Relaxed point defects in Y3Zn4Si4 (Immm)

Each is one defect in a periodic cell, named by the atoms that it adds and removes. Nearby atoms may have rearranged, and its site needn't be the most stable one. Unless it was free, the lattice is the bulk crystal's, which may come from another functional.

One Y vacancy (Si36Y26Zn36), relaxed in r2SCAN:
98
Lattice="12.133 0 0 -6.0665 -6.116 12.2114 0 -24.4641 24.4228" pbc="T T T"
Y 0.001 0 0.001
Y 4.043 0 0.001
Y 0.002 -2.033 3.513
Y 4.043 -2.033 3.513
Y 8.089 -2.035 3.495
Si 2.022 -4.066 4.64
Si 6.075 -4.083 4.627
Si 10.102 -4.083 4.627
Zn -0.02 -4.073 6.11
Zn 4.064 -4.073 6.11
Zn 8.089 -4.074 6.108
Si -0.001 -6.116 7.571
Si 4.045 -6.116 7.571
Si 8.089 -6.116 7.572
Y 2.022 -8.151 8.679
Y 6.064 -8.162 8.707
Y 10.114 -8.162 8.707
Zn 0.006 -6.116 9.908
Zn 4.038 -6.116 9.908
Zn 8.089 -6.116 9.906
Si 0.006 -8.167 11.037
Si 4.038 -8.167 11.037
Si 8.089 -8.154 11.05
Y 2.022 -10.197 12.238
Y 6.066 -10.197 12.204
Y 10.112 -10.197 12.204
Y 2.022 -6.116 12.21
Si -0.022 -12.232 13.373
Si 4.066 -12.232 13.373
Si 8.089 -12.232 13.373
Si -4.044 -8.156 13.374
Si -0.002 -8.154 13.364
Si 4.047 -8.154 13.364
Zn -0.012 -14.272 14.511
Zn 4.056 -14.272 14.511
Zn 8.089 -14.269 14.516
Zn -4.044 -10.195 14.516
Zn -0.012 -10.192 14.511
Zn 4.056 -10.192 14.511
Y -2.028 -12.232 15.725
Y 2.022 -12.232 15.686
Y 6.072 -12.232 15.725
Si 0.008 -14.265 16.838
Si 4.036 -14.265 16.838
Si 8.089 -14.282 16.851
Zn 2.022 -18.348 18.322
Zn -0.006 -16.291 18.317
Zn 4.05 -16.291 18.317
Zn 8.089 -16.338 18.343
Zn -2.002 -14.275 18.321
Zn 2.022 -14.274 18.32
Zn 6.047 -14.275 18.321
Zn -4.044 -12.232 18.303
Zn 0 -12.232 18.303
Zn 4.045 -12.232 18.303
Zn 6.102 -18.348 18.368
Zn 10.075 -18.348 18.368
Si -2.037 -16.312 19.776
Si 2.022 -16.312 19.787
Si 6.081 -16.312 19.776
Y -0.021 -18.348 20.912
Y 4.065 -18.348 20.912
Zn 2.022 -20.384 22.117
Zn 6.093 -20.363 22.108
Zn 10.085 -20.363 22.108
Zn -2.048 -16.333 22.108
Zn 2.022 -16.312 22.117
Zn 6.093 -16.333 22.108
Si 6.072 -22.413 23.248
Si 10.105 -22.413 23.248
Si 2.022 -22.426 23.261
Si -2.065 -18.348 23.272
Si 2.022 -18.348 23.261
Si 6.109 -18.348 23.272
Y -4.044 -20.383 24.449
Y -0.001 -20.383 24.415
Y 4.045 -20.383 24.415
Si -2.02 -22.426 25.575
Si 2.022 -22.424 25.585
Si 6.064 -22.426 25.575
Zn -2.023 -24.464 26.728
Zn 2.022 -24.464 26.727
Zn 6.067 -24.464 26.728
Y -4.044 -22.429 27.918
Y 0.002 -22.431 27.936
Y 4.043 -22.431 27.936
Si -2.009 -24.464 29.068
Si 2.022 -24.464 29.056
Si 6.053 -24.464 29.068
Zn -2.016 -26.521 30.528
Zn 6.061 -26.521 30.528
Zn 2.022 -26.474 30.554
Si -4.044 -26.5 31.999
Si 0.015 -26.501 31.988
Si 4.03 -26.501 31.988
Y -2.019 -28.534 33.13
Y 2.022 -28.546 33.102
Y 6.064 -28.534 33.13

One Zn vacancy (Si36Y27Zn35), relaxed in r2SCAN:
98
Lattice="12.133 0 0 -6.0665 -6.116 12.2114 0 -24.4641 24.4228" pbc="T T T"
Y 0 -2.026 3.532
Y 4.043 -2.027 3.506
Y 8.09 -2.027 3.506
Si 2.018 -4.068 4.646
Si 6.067 -4.077 4.636
Si 10.115 -4.068 4.646
Zn 4.037 -4.07 6.113
Zn 8.096 -4.07 6.113
Zn 0 -4.046 6.142
Si 0 -6.116 7.57
Si 4.045 -6.116 7.574
Si 8.088 -6.116 7.574
Y 2.012 -8.157 8.706
Y 6.067 -8.157 8.709
Y 10.121 -8.157 8.706
Zn 0 -6.116 9.907
Zn 4.037 -6.116 9.907
Zn 8.096 -6.116 9.907
Si 4.043 -8.157 11.048
Si 8.09 -8.157 11.048
Si 0 -8.155 11.056
Y -2.022 -10.192 12.209
Y 2.022 -10.192 12.209
Y 6.067 -10.195 12.205
Y -2.02 -6.116 12.209
Y 2.02 -6.116 12.209
Si 0 -12.232 13.367
Si 4.045 -12.232 13.374
Si 8.089 -12.232 13.374
Si 0 -8.153 13.375
Si -4.047 -8.149 13.375
Si 4.047 -8.149 13.375
Zn 0 -14.272 14.515
Zn 4.048 -14.274 14.519
Zn 8.085 -14.274 14.519
Zn -4.048 -10.19 14.519
Zn 0 -10.192 14.515
Zn 4.048 -10.19 14.519
Y -2.024 -12.232 15.712
Y 2.024 -12.232 15.712
Y 6.067 -12.232 15.726
Si 0 -14.272 16.848
Si 4.048 -14.28 16.857
Si 8.085 -14.28 16.857
Zn 4.095 -16.357 18.309
Zn 8.038 -16.357 18.309
Zn 0 -16.312 18.312
Zn -2.029 -14.278 18.324
Zn 2.029 -14.278 18.324
Zn -4.046 -12.232 18.306
Zn 0 -12.232 18.308
Zn 4.046 -12.232 18.306
Zn 6.067 -14.302 18.354
Si 6.067 -16.391 19.761
Si -2.033 -16.314 19.772
Si 2.033 -16.314 19.772
Y 0 -18.348 20.914
Y 4.059 -18.348 20.885
Y 8.074 -18.348 20.885
Zn 2.027 -20.385 22.11
Zn 6.067 -20.398 22.103
Zn 10.106 -20.385 22.11
Zn -2.027 -16.311 22.11
Zn 2.027 -16.311 22.11
Zn 6.067 -16.298 22.103
Si 2.024 -22.423 23.26
Si 6.067 -22.425 23.267
Si 10.109 -22.423 23.26
Si -2.026 -18.348 23.258
Si 2.026 -18.348 23.258
Si 6.067 -18.348 23.252
Y 0 -24.464 24.427
Y 0 -20.385 24.417
Y 4.045 -20.388 24.42
Y 8.088 -20.388 24.42
Si -2.02 -22.431 25.586
Si 2.02 -22.431 25.586
Si 6.067 -22.427 25.587
Zn -2.057 -24.464 26.745
Zn 2.057 -24.464 26.745
Zn 6.067 -24.464 26.729
Y -4.043 -22.437 27.928
Y 4.043 -22.437 27.928
Y 0 -22.438 27.955
Si -1.924 -24.464 29.088
Si 1.924 -24.464 29.088
Si 6.067 -24.464 29.062
Zn -1.972 -26.455 30.52
Zn 1.972 -26.455 30.52
Zn 6.067 -26.5 30.523
Zn -4.012 -24.464 30.501
Zn 4.012 -24.464 30.501
Si -4.034 -26.498 31.984
Si 4.034 -26.498 31.984
Si 0 -26.421 31.972
Y -2.012 -28.54 33.128
Y 2.012 -28.54 33.128
Y 6.067 -28.539 33.132

One Si vacancy (Si35Y27Zn36), relaxed in r2SCAN:
98
Lattice="12.133 0 0 -6.0665 -6.116 12.2114 0 -24.4641 24.4228" pbc="T T T"
Y 8.103 -0.001 0.003
Y 4.068 -2.073 3.521
Y 0.014 -2.046 3.521
Y 8.1 -2.029 3.519
Si 2.032 -4.072 4.645
Si 6.075 -4.076 4.645
Si 10.119 -4.078 4.638
Zn 0.017 -4.077 6.119
Zn 4.045 -4.058 6.142
Zn 8.089 -4.076 6.12
Si 0.002 -6.117 7.579
Si 4.049 -6.117 7.577
Si 8.089 -6.117 7.585
Y 2.033 -8.151 8.715
Y 6.065 -8.153 8.714
Y 10.103 -8.151 8.723
Zn 0.009 -6.117 9.914
Zn 4.054 -6.117 9.916
Zn 8.085 -6.117 9.919
Si 0.006 -8.156 11.059
Si 4.054 -8.159 11.059
Si 8.092 -8.163 11.054
Y -2.018 -10.196 12.212
Y 2.032 -10.192 12.204
Y 6.07 -10.192 12.205
Si 0.011 -12.233 13.37
Si 4.052 -12.233 13.359
Si 8.093 -12.233 13.376
Si 4.058 -8.151 13.383
Si -4.029 -8.139 13.383
Si 0.01 -8.146 13.384
Zn 0.015 -14.271 14.517
Zn 4.052 -14.27 14.514
Zn 8.093 -14.274 14.517
Zn -4.04 -10.191 14.517
Zn 0.015 -10.194 14.517
Zn 4.052 -10.195 14.514
Y -2.01 -12.233 15.723
Y 2.033 -12.233 15.713
Y 6.073 -12.233 15.719
Si 4.053 -14.271 16.849
Si 0.008 -14.273 16.857
Si 8.098 -14.277 16.857
Zn 6.12 -18.349 18.331
Zn -0.046 -16.348 18.309
Zn 4.042 -16.308 18.321
Zn 8.094 -16.309 18.332
Zn 2.022 -14.273 18.332
Zn 6.083 -14.273 18.33
Zn -4.04 -12.233 18.311
Zn 0.003 -12.233 18.313
Zn 4.045 -12.233 18.314
Zn -2.021 -14.291 18.353
Si -2.038 -16.399 19.731
Si 2.009 -16.317 19.77
Si 6.06 -16.3 19.79
Y 8.094 -18.349 20.833
Y -0.012 -18.349 20.881
Y 4.042 -18.349 20.914
Zn 2.019 -20.384 22.109
Zn 6.069 -20.391 22.12
Zn 10.112 -20.399 22.086
Zn -2.021 -16.298 22.086
Zn 2.019 -16.313 22.109
Zn 6.069 -16.306 22.12
Si -2.022 -18.349 23.24
Si 2.026 -22.418 23.265
Si 6.072 -22.425 23.27
Si 10.12 -22.422 23.271
Si 2.022 -18.349 23.259
Si 6.074 -18.349 23.255
Y 0.014 -24.465 24.442
Y 4.052 -24.465 24.429
Y -4.035 -20.389 24.416
Y 0.004 -20.389 24.416
Y 4.049 -20.386 24.423
Si -2.008 -22.431 25.594
Si 2.037 -22.443 25.594
Si 6.076 -22.435 25.595
Zn -2.024 -24.465 26.746
Zn 2.047 -24.465 26.79
Zn 6.125 -24.465 26.761
Y -4.033 -22.436 27.942
Y 0.014 -22.419 27.943
Y 4.068 -22.393 27.944
Si -1.98 -24.465 29.088
Si 5.905 -24.465 29.107
Zn 2.168 -24.465 29.174
Zn -2.025 -26.506 30.532
Zn 2.027 -26.504 30.543
Zn 6.02 -26.466 30.521
Zn -4.088 -24.465 30.493
Si 4.029 -26.415 31.942
Si -4.058 -26.497 31.981
Si -0.007 -26.514 32.001
Y -2.03 -28.547 33.146
Y 2.033 -28.546 33.138
Y 6.065 -28.544 33.137
